Relaxed point defects in La6Ce3N10 (C2/m)

Each is one defect in a periodic cell, named by the atoms that it adds and removes. Nearby atoms may have rearranged, and its site needn't be the most stable one. Unless it was free, the lattice is the bulk crystal's, which may come from another functional.

One interstitial He atom (Ce3HeLa6N10), relaxed in PBEsol with the lattice free:
20
Lattice="2.0487 0 -5.9871 3.1635 9.0764 0.0015 12.654 18.1528 0.0061" pbc="T T T"
La 5.291 5.548 -5.958
He 5.295 9.076 -5.952
La 8.454 10.859 -5.951
La 14.782 21.681 -5.953
La 11.617 16.37 -5.95
N 9.534 12.699 -4.442
N 15.861 23.607 -4.439
N 6.519 11.168 -4.235
N 9.682 16.061 -4.234
N 12.357 18.153 -4.246
La 4.273 7.312 -2.964
Ce 7.432 12.738 -2.962
Ce 10.596 14.492 -2.96
La 13.763 19.917 -2.959
Ce 10.602 18.153 -2.95
N 5.664 9.076 -1.683
N 8.341 11.163 -1.691
N 11.505 16.067 -1.69
N 2.157 3.624 -1.494
N 8.484 14.529 -1.491
